Relaxed crystal structures

Ni3In2O6 (C2/m), relaxed in r2SCAN+U:
{"group": "C2/m", "cell": {"a": 5.33, "b": 9.161, "c": 5.338, "beta": 109.33}, "sites": [["In", "4g", 0, 0.1683, 0], ["Ni", "2c", 0, 0, 0.5], ["Ni", "4h", 0, 0.659, 0.5], ["O", "4i", 0.2338, 0, 0.2712], ["O", "8j", 0.2707, 0.3207, 0.2691]]}

Zn2NiO3 (P-3m1), relaxed in r2SCAN+U:
{"group": "P-3m1", "cell": {"a": 3, "c": 7.34}, "sites": [["Ni", "1a", 0, 0, 0], ["Zn", "2d", "2/3", "1/3", 0.3315], ["O", "2d", "1/3", "2/3", 0.1632], ["O", "1b", 0, 0, 0.5]]}

ZnNiO2 (C2/m), relaxed in r2SCAN+U:
{"group": "C2/m", "cell": {"a": 21.339, "b": 2.992, "c": 5.98, "beta": 98.07}, "sites": [["Ni", "2a", 0, 0, 0], ["Ni", "4i", 0.6, 0, 0.2996], ["Ni", "4i", 0.2001, 0, 0.1003], ["Zn", "2c", 0, 0, 0.5], ["Zn", "4i", 0.6, 0, 0.8027], ["Zn", "4i", 0.2, 0, 0.6002], ["O", "4i", 0.5005, 0, 0.2466], ["O", "4i", 0.1, 0, 0.0533], ["O", "4i", 0.1, 0, 0.5482], ["O", "4i", 0.6996, 0, 0.3469], ["O", "4i", 0.7005, 0, 0.8535]]}

Zn2NiO3 (P-3m1), relaxed in HSE06:
{"group": "P-3m1", "cell": {"a": 3.001, "c": 7.342}, "sites": [["Ni", "1a", 0, 0, 0], ["Zn", "2d", "2/3", "1/3", 0.3311], ["O", "2d", "1/3", "2/3", 0.1623], ["O", "1b", 0, 0, 0.5]]}

Zn2NiO3 (P-3m1), relaxed in HSEsol:
{"group": "P-3m1", "cell": {"a": 2.97, "c": 7.264}, "sites": [["Ni", "1a", 0, 0, 0], ["Zn", "2d", "2/3", "1/3", 0.331], ["O", "2d", "1/3", "2/3", 0.162], ["O", "1b", 0, 0, 0.5]]}
